Relaxed structures from a DFT study of F on C's site in SiC (P63mc); 4H polytype

They can include metastable forms, forms that only their symmetry keeps from distorting, and reference structures, such as a clean host or a free molecule. Many lattices were held, and may come from another functional. Learned potentials proposed many of the starting structures, and made any amorphous part.

A supercell with the defect (47 C, 1 F and 48 Si atoms, charge +3), relaxed in HSE06:
96
Lattice="9.2337 5.3311 0 -9.2337 5.3311 0 0 5.3311 10.0772" pbc="T T T"
Si -3.079 5.329 0
C -1.541 2.664 1.894
C 1.537 2.657 1.896
C -6.159 5.333 1.89
C -3.077 5.331 1.891
C -0.014 5.337 1.886
C 3.083 5.336 1.895
C 6.153 5.331 1.892
C -4.617 7.996 1.897
C -1.539 7.995 1.89
C 1.539 7.998 1.893
C 4.615 7.996 1.89
C 0 10.662 1.89
Si 1.532 4.445 2.168
Si -0.015 1.767 2.505
Si -4.616 4.443 2.509
Si -1.554 4.432 2.509
Si 4.629 4.435 2.506
Si -6.143 7.101 2.505
Si -3.074 7.106 2.517
Si 0 7.124 2.508
Si 3.079 7.125 2.505
Si 6.153 7.106 2.515
Si -1.54 9.772 2.509
Si 1.538 9.776 2.516
C -1.533 4.438 4.409
C -6.154 7.117 4.408
C -3.083 7.11 4.413
C 0.007 7.103 4.408
C 3.076 7.115 4.408
C 6.162 7.11 4.413
C -4.624 9.765 4.408
C -1.542 9.766 4.407
C 1.539 9.766 4.414
C 4.621 9.778 4.406
C -0.008 12.436 4.408
F 1.373 4.531 4.486
Si -3.092 5.342 5.047
Si -1.557 8.003 5.046
Si 4.646 8.023 5.048
Si -0.009 10.625 5.048
Si 3.083 10.629 5.048
Si -3.046 10.675 5.05
Si -0.167 5.426 5.108
Si -4.607 7.991 5.059
Si 1.535 8.003 5.054
Si 7.686 7.997 5.056
Si 3.35 5.495 5.157
Si -7.702 7.685 5.153
C 0.007 5.327 6.927
C -4.614 7.997 6.93
C -1.541 7.996 6.926
C 1.539 7.999 6.929
C 4.62 7.999 6.928
C -6.161 10.66 6.938
C -3.077 10.662 6.928
C -0.002 10.661 6.928
C 3.08 10.662 6.929
C 6.156 10.663 6.927
C -1.542 13.328 6.929
C 1.538 13.337 6.935
Si -1.557 6.231 7.574
Si 1.533 6.237 7.563
Si -6.136 8.876 7.569
Si -3.075 8.887 7.566
Si -0.007 8.883 7.557
Si 3.082 8.885 7.558
Si 6.155 8.892 7.567
Si 1.538 11.521 7.576
Si -4.588 11.57 7.586
Si -1.542 11.553 7.561
Si 4.621 11.551 7.561
Si -0.021 14.212 7.569
C 1.537 6.214 9.45
C -1.538 6.221 9.457
C -6.157 8.888 9.45
C -3.078 8.888 9.455
C -0.003 8.887 9.45
C 3.079 8.887 9.452
C 6.154 8.888 9.456
C -4.619 11.553 9.463
C -1.549 11.558 9.451
C 1.537 11.555 9.456
C 4.623 11.557 9.453
C -0.001 14.218 9.452
Si 1.538 7.989 10.03
Si -0.018 10.669 10.032
Si 3.092 10.669 10.033
Si -4.614 8.001 10.074
Si -1.544 7.996 10.073
Si 4.622 8 10.076
Si -6.155 10.661 10.076
Si 6.158 10.661 10.076
Si 9.23 10.66 10.075
Si -1.542 13.332 10.075
Si 1.538 13.337 10.074

A supercell with the defect (47 C, 1 F and 48 Si atoms, charge +3), relaxed in PBEsol:
96
Lattice="9.2337 5.3311 0 -9.2337 5.3311 0 0 5.3311 10.0772" pbc="T T T"
Si -6.155 5.329 -0.001
Si -3.08 5.329 0
Si 6.157 5.329 0
Si 9.231 5.329 0
C 1.538 2.65 1.892
C -1.542 2.665 1.894
C -6.158 5.331 1.89
C -3.079 5.331 1.891
C -0.011 5.335 1.896
C 3.087 5.335 1.897
C 6.156 5.331 1.891
C -4.616 7.995 1.894
C -1.539 7.995 1.891
C 1.538 7.998 1.894
C 4.615 7.995 1.891
C 0 10.662 1.89
Si 1.539 4.437 2.196
Si -0.015 1.767 2.507
Si -4.617 4.441 2.509
Si -1.555 4.434 2.506
Si 4.633 4.434 2.506
Si -6.141 7.098 2.506
Si -3.075 7.106 2.516
Si -0.001 7.123 2.505
Si 3.078 7.123 2.505
Si 6.153 7.106 2.516
Si -1.538 9.772 2.509
Si 1.539 9.777 2.518
C -1.542 4.434 4.408
C -6.151 7.116 4.406
C -3.082 7.109 4.413
C 0.01 7.107 4.406
C 3.067 7.108 4.405
C 6.16 7.109 4.413
C -4.613 9.764 4.407
C -1.535 9.772 4.406
C 1.539 9.769 4.414
C 4.614 9.774 4.405
C -0.005 12.447 4.406
F 1.528 4.349 4.456
Si -1.563 8.013 5.049
Si 4.64 8.015 5.049
Si -0.002 10.642 5.047
Si 3.078 10.642 5.047
Si -3.048 10.675 5.05
Si -3.108 5.344 5.05
Si -0.251 5.47 5.146
Si 3.332 5.473 5.147
Si -7.695 7.774 5.118
Si -4.609 7.991 5.058
Si 1.538 8.009 5.057
Si 7.686 7.991 5.057
C 0.005 5.328 6.939
C -4.615 7.998 6.931
C -1.542 8 6.928
C 1.537 8.002 6.93
C 4.616 8 6.928
C -6.165 10.659 6.938
C -3.079 10.664 6.929
C -0.003 10.666 6.928
C 3.078 10.666 6.928
C 6.153 10.664 6.93
C -1.544 13.329 6.93
C 1.537 13.344 6.929
Si -1.567 6.239 7.583
Si 1.536 6.242 7.565
Si -6.14 8.876 7.571
Si -3.079 8.89 7.568
Si -0.007 8.89 7.558
Si 3.08 8.89 7.559
Si 6.153 8.891 7.567
Si 1.537 11.535 7.567
Si -4.592 11.57 7.582
Si -1.542 11.554 7.563
Si 4.616 11.553 7.563
Si -0.02 14.208 7.571
C 1.538 6.214 9.45
C -1.539 6.222 9.461
C -6.158 8.887 9.453
C -3.079 8.888 9.456
C -0.003 8.887 9.452
C 3.078 8.887 9.452
C 6.154 8.888 9.456
C -4.621 11.553 9.461
C -1.548 11.557 9.455
C 1.537 11.558 9.454
C 4.622 11.557 9.455
C -0.001 14.219 9.453
Si 1.538 7.989 10.035
Si -0.012 10.668 10.037
Si 3.088 10.669 10.037
Si -4.615 8.001 10.076
Si -1.544 7.999 10.075
Si 4.62 8 10.075
Si -1.543 13.332 10.075
Si 1.538 13.336 10.075

A supercell with the defect (47 C, 1 F and 48 Si atoms, charge +3), relaxed in RPBE:
96
Lattice="9.2337 5.3311 0 -9.2337 5.3311 0 0 5.3311 10.0772" pbc="T T T"
Si -6.155 5.329 -0.001
Si -3.08 5.329 -0.001
Si 6.157 5.329 -0.001
Si 9.231 5.329 -0.001
C -1.541 2.664 1.895
C 1.538 2.652 1.896
C -6.158 5.331 1.89
C -3.078 5.331 1.891
C -0.011 5.336 1.896
C 3.088 5.336 1.896
C 6.155 5.331 1.891
C -4.616 7.995 1.894
C -1.539 7.995 1.89
C 1.538 7.998 1.893
C 4.615 7.995 1.891
C 0.001 10.662 1.89
Si 1.539 4.441 2.198
Si -0.014 1.768 2.506
Si -4.617 4.442 2.509
Si -1.554 4.434 2.506
Si 4.632 4.434 2.506
Si -6.141 7.099 2.506
Si -3.075 7.106 2.516
Si -0.001 7.124 2.506
Si 3.079 7.124 2.505
Si 6.153 7.106 2.516
Si -1.539 9.773 2.509
Si 1.539 9.776 2.517
C -1.538 4.433 4.407
F 1.529 4.429 4.439
C -6.149 7.114 4.406
C -3.082 7.11 4.412
C 0.009 7.109 4.406
C 3.069 7.11 4.406
C 6.16 7.11 4.412
C -4.618 9.763 4.406
C -1.539 9.772 4.406
C 1.539 9.768 4.413
C 4.617 9.774 4.405
C -0.007 12.445 4.406
Si -3.104 5.344 5.049
Si -1.562 8.013 5.048
Si 4.639 8.014 5.048
Si -0.004 10.636 5.048
Si 3.081 10.636 5.048
Si -3.052 10.674 5.049
Si -0.239 5.467 5.14
Si 3.32 5.47 5.141
Si -7.695 7.732 5.135
Si -4.608 7.991 5.058
Si 1.538 8.007 5.057
Si 7.685 7.992 5.058
C 0.007 5.327 6.937
C -4.615 7.997 6.931
C -1.541 7.999 6.928
C 1.537 8.001 6.93
C 4.616 7.999 6.928
C -6.166 10.658 6.936
C -3.079 10.663 6.929
C -0.004 10.664 6.928
C 3.078 10.664 6.929
C 6.154 10.663 6.929
C -1.544 13.328 6.93
C 1.537 13.342 6.933
Si -1.566 6.237 7.581
Si 1.536 6.241 7.565
Si -6.139 8.877 7.57
Si -3.078 8.89 7.568
Si -0.007 8.888 7.56
Si 3.08 8.888 7.56
Si 6.152 8.89 7.567
Si 1.537 11.529 7.571
Si -4.594 11.568 7.58
Si -1.543 11.553 7.563
Si 4.617 11.553 7.563
Si -0.021 14.208 7.571
C -1.538 6.222 9.461
C 1.538 6.215 9.451
C -6.158 8.887 9.452
C -3.079 8.888 9.456
C -0.003 8.887 9.453
C 3.078 8.887 9.453
C 6.154 8.888 9.456
C -4.621 11.552 9.46
C -1.548 11.557 9.454
C 1.537 11.557 9.456
C 4.622 11.557 9.455
C -0.001 14.219 9.452
Si 1.538 7.99 10.037
Si -0.013 10.668 10.039
Si 3.09 10.668 10.039
Si -4.615 8.001 10.075
Si -1.544 7.999 10.075
Si 4.621 7.999 10.075
Si -1.543 13.332 10.075
Si 1.538 13.336 10.074

A supercell with the defect (47 C, 1 F and 48 Si atoms, charge +3), relaxed in r2SCAN:
96
Lattice="9.2337 5.3311 0 -9.2337 5.3311 0 0 5.3311 10.0772" pbc="T T T"
Si -3.078 5.325 0
Si 6.159 5.327 -0.001
C -1.541 2.664 1.895
C 1.538 2.659 1.896
C -6.158 5.334 1.89
C -3.076 5.33 1.891
C -0.012 5.338 1.887
C 3.084 5.336 1.895
C 6.153 5.331 1.892
C -4.615 7.996 1.896
C -1.537 7.995 1.89
C 1.54 7.998 1.892
C 4.615 7.996 1.89
C 0 10.663 1.89
Si 1.534 4.446 2.173
Si -0.015 1.769 2.506
Si -4.616 4.443 2.509
Si -1.553 4.433 2.51
Si 4.63 4.435 2.506
Si -6.142 7.103 2.505
Si -3.073 7.105 2.517
Si 0.001 7.125 2.508
Si 3.079 7.125 2.506
Si 6.153 7.105 2.516
Si -1.54 9.772 2.51
Si 1.539 9.776 2.516
C -1.533 4.44 4.41
C -6.154 7.119 4.408
C -3.083 7.111 4.413
C 0.006 7.105 4.409
C 3.074 7.115 4.408
C 6.161 7.112 4.414
C -4.626 9.767 4.408
C -1.543 9.768 4.407
C 1.539 9.768 4.414
C 4.62 9.779 4.407
C -0.008 12.439 4.408
F 1.382 4.534 4.486
Si -3.094 5.344 5.048
Si -1.558 8.005 5.046
Si 4.644 8.022 5.049
Si -0.01 10.628 5.048
Si 3.083 10.631 5.048
Si -0.168 5.429 5.108
Si -4.607 7.993 5.06
Si 1.533 8.006 5.055
Si 7.684 7.999 5.057
Si -3.049 10.677 5.05
Si 3.34 5.49 5.154
Si -7.702 7.691 5.152
C 0.006 5.327 6.926
C -4.614 7.996 6.93
C -1.541 7.996 6.926
C 1.538 7.999 6.929
C 4.62 7.999 6.928
C -6.163 10.66 6.936
C -3.078 10.662 6.929
C -0.003 10.66 6.928
C 3.079 10.661 6.928
C 6.156 10.663 6.928
C -1.542 13.328 6.929
C 1.538 13.337 6.934
Si -1.558 6.231 7.574
Si 1.532 6.238 7.563
Si -6.136 8.876 7.568
Si -3.075 8.886 7.566
Si -0.008 8.883 7.557
Si 3.082 8.883 7.558
Si 6.155 8.892 7.567
Si 1.537 11.522 7.575
Si 4.621 11.549 7.561
Si -4.59 11.569 7.585
Si -1.543 11.552 7.56
Si -0.021 14.212 7.568
C 1.538 6.214 9.45
C -6.156 8.886 9.45
C -1.538 6.219 9.457
C -3.077 8.885 9.455
C -0.004 8.886 9.45
C 3.08 8.886 9.451
C 6.155 8.886 9.456
C -4.619 11.551 9.462
C -1.548 11.556 9.451
C 1.537 11.554 9.455
C 4.624 11.555 9.453
C 0 14.217 9.451
Si 1.538 7.989 10.03
Si -0.018 10.668 10.033
Si 3.092 10.668 10.034
Si -4.613 7.999 10.074
Si -1.543 7.994 10.074
Si -6.155 10.659 10.076
Si -4.611 13.329 10.076
Si -1.542 13.33 10.075
Si 1.539 13.336 10.073
Si -0.003 15.99 10.076
